Relaxed structures from a DFT study of the reaction CH3* + H* → CH4(g) (recombinative desorption) at two bonded surface atoms (Ga-CH3 and As-H) on otherwise clean In0.5Ga0.5As(110)

They can include metastable forms and reference structures, such as a clean host or a free molecule. Learned potentials proposed many of the starting structures, and made any amorphous part.

A slab (As30CGa15H16In15), relaxed in r2SCAN+rVV10 with the first 24 atoms held:
77
Lattice="12.4419 0 0 0 11.7303 0 0 0 25" pbc="T T F"
H 4.147 1.01 6
H 0 6.875 6
H 4.147 6.875 6
H 0 0.906 6.147
H 8.295 0.906 6.147
H 8.295 6.772 6.147
H 2.074 3.516 6.18
H 6.221 3.516 6.18
H 10.368 3.516 6.18
H 2.074 9.381 6.18
H 6.221 9.381 6.18
H 10.368 9.381 6.18
Ga 0 0 7.429
In 4.147 0 7.429
Ga 8.295 0 7.429
As 2.074 4.399 7.429
As 6.221 4.399 7.429
As 10.368 4.399 7.429
In 0 5.865 7.429
In 4.147 5.865 7.429
Ga 8.295 5.865 7.429
As 2.074 10.264 7.429
As 6.221 10.264 7.429
As 10.368 10.264 7.429
Ga 10.416 2.822 9.395
Ga 2.001 2.87 9.393
Ga 2.049 8.776 9.448
As 8.411 1.317 9.497
As 0.013 1.377 9.464
In 6.248 2.804 9.506
As 8.296 7.131 9.468
In 6.228 8.701 9.513
In 10.371 8.712 9.516
As 4.01 1.459 9.552
As 0.104 7.278 9.59
As 4.026 7.336 9.555
As 1.98 4.287 11.425
As 10.511 4.246 11.45
Ga 0.025 5.754 11.487
As 1.969 10.103 11.541
Ga 0.018 11.651 11.476
In 8.335 5.696 11.618
As 10.366 10.349 11.563
In 4.132 11.613 11.615
Ga 8.316 11.704 11.554
As 6.202 4.202 11.712
In 4.122 5.801 11.656
As 6.359 10.191 11.656
As 0.071 7.251 13.466
As 0.032 1.232 13.571
As 8.177 1.383 13.588
In 2.098 2.834 13.61
Ga 2.088 8.705 13.635
In 10.383 2.81 13.695
As 8.244 7.318 13.686
As 4.185 7.365 13.744
Ga 6.239 8.77 13.708
In 10.397 8.822 13.715
As 4.249 1.404 13.755
Ga 6.196 2.886 13.794
Ga 12.41 11.172 15.182
Ga 8.32 11.267 15.167
In 12.28 5.485 15.33
In 4.156 11.09 15.349
In 8.226 5.341 15.383
As 2.252 4.568 15.611
Ga 4.413 5.909 15.766
As 1.892 9.849 15.821
As 6.055 4.082 15.918
As 6.429 9.922 15.895
As 10.355 10.193 15.992
As 10.348 4.01 16.092
H 2.188 3.604 16.773
C 4.316 6.923 17.451
H 3.445 7.581 17.45
H 5.214 7.532 17.567
H 4.246 6.232 18.293

A slab (As30Ga15H12In15), relaxed in r2SCAN+rVV10 with the first 24 atoms held:
72
Lattice="12.4419 0 0 0 11.7303 0 0 0 25" pbc="T T F"
H 4.147 1.01 6
H 0 6.875 6
H 4.147 6.875 6
H 0 0.906 6.147
H 8.295 0.906 6.147
H 8.295 6.772 6.147
H 2.074 3.516 6.18
H 6.221 3.516 6.18
H 10.368 3.516 6.18
H 2.074 9.381 6.18
H 6.221 9.381 6.18
H 10.368 9.381 6.18
Ga 0 0 7.429
In 4.147 0 7.429
Ga 8.295 0 7.429
As 2.074 4.399 7.429
As 6.221 4.399 7.429
As 10.368 4.399 7.429
In 0 5.865 7.429
In 4.147 5.865 7.429
Ga 8.295 5.865 7.429
As 2.074 10.264 7.429
As 6.221 10.264 7.429
As 10.368 10.264 7.429
Ga 10.417 2.824 9.395
Ga 1.999 2.878 9.409
Ga 2.039 8.778 9.447
As 8.413 1.313 9.5
As 0.013 1.381 9.462
As 4.01 1.468 9.544
In 6.252 2.802 9.504
As 8.3 7.136 9.462
As 4.026 7.345 9.55
In 6.235 8.704 9.516
In 10.378 8.716 9.521
As 0.104 7.271 9.592
As 10.517 4.241 11.449
As 1.969 4.26 11.474
Ga 0.032 5.754 11.495
As 1.966 10.116 11.528
Ga 0.02 11.67 11.48
In 8.342 5.688 11.599
In 4.105 5.782 11.622
As 10.377 10.351 11.572
In 4.126 11.624 11.604
Ga 8.32 11.696 11.559
As 6.205 4.198 11.714
As 6.349 10.196 11.658
As 0.067 7.23 13.481
As 0.048 1.238 13.577
As 8.204 1.369 13.598
As 8.253 7.337 13.645
Ga 2.029 8.72 13.612
As 4.231 1.414 13.735
In 10.402 2.822 13.71
As 4.159 7.408 13.713
Ga 6.262 8.778 13.715
In 10.414 8.822 13.727
Ga 6.211 2.835 13.774
In 2.087 2.888 13.75
Ga 4.168 5.467 15.184
Ga 12.41 11.179 15.191
Ga 8.321 11.252 15.185
In 0.048 5.423 15.335
In 8.274 5.368 15.331
In 4.15 11.109 15.332
As 1.898 9.845 15.809
As 6.068 4.121 15.877
As 6.411 9.916 15.902
As 2.251 4.257 16.018
As 10.359 10.187 16.006
As 10.399 4.07 16.058
